Relaxed point defects in Ba4AsTe2Br (I4/mmm)

Each is one defect in a periodic cell, named by the atoms that it adds and removes. Nearby atoms may have rearranged, and its site needn't be the most stable one. Unless it was free, the lattice is the bulk crystal's, which may come from another functional.

One Br vacancy (As8Ba32Br7Te16, net moment 1 μB), relaxed in r2SCAN+rVV10:
63
Lattice="-13.6944 0 0 -13.6944 -13.6944 0 6.8472 6.8472 13.9258" pbc="T T T"
Ba -20.542 -10.274 0.005
Br -17.118 -10.271 0
Br -10.271 -10.271 0
Ba -17.115 -6.847 0.005
As -13.694 -6.847 0
Ba -10.274 -6.847 0.005
As -6.847 -6.847 0.015
Br -10.271 -3.424 0
Ba -6.847 -3.421 0.005
Br -3.424 -3.424 0
As -6.847 0 0
Ba -13.694 -6.847 3.193
Ba -6.847 -6.847 3.205
Ba -6.847 0 3.193
Ba 0 0 3.164
Te -20.542 -10.272 3.484
Te -13.694 -10.27 3.476
Te -17.117 -6.847 3.484
Te -10.272 -6.847 3.484
Te -13.694 -3.424 3.476
Te -6.847 -3.423 3.484
Te -10.27 0 3.476
Te -3.424 0 3.476
Ba -17.117 -10.272 3.769
Ba -10.272 -10.272 3.769
Ba -10.272 -3.422 3.769
Ba -3.422 -3.422 3.769
As -17.12 -10.269 6.963
Ba -13.694 -10.267 6.963
As -10.269 -10.269 6.963
Ba -17.118 -6.847 6.963
Br -13.694 -6.847 6.963
Ba -10.271 -6.847 6.963
Br -6.847 -6.847 6.963
Ba -13.694 -3.427 6.963
As -10.269 -3.426 6.963
Ba -6.847 -3.423 6.963
As -3.426 -3.426 6.963
Ba -10.267 0 6.963
Br -6.847 0 6.963
Ba -3.427 0 6.963
Ba -6.847 3.423 6.963
Ba -10.272 -3.422 10.157
Ba -3.422 -3.422 10.157
Ba -3.422 3.422 10.157
Ba 3.422 3.422 10.157
Te -17.117 -6.847 10.442
Te -10.272 -6.847 10.442
Te -13.694 -3.424 10.45
Te -6.847 -3.423 10.442
Te -10.27 0 10.45
Te -3.424 0 10.45
Te -6.847 3.423 10.442
Te 0 3.424 10.45
Ba -13.694 -6.847 10.732
Ba -6.847 -6.847 10.721
Ba -6.847 0 10.732
Ba 0 0 10.762
Ba -17.115 -6.847 13.921
Ba -10.274 -6.847 13.921
As -6.847 -6.847 13.911
Ba -6.847 -3.421 13.921
Ba -6.847 3.421 13.921
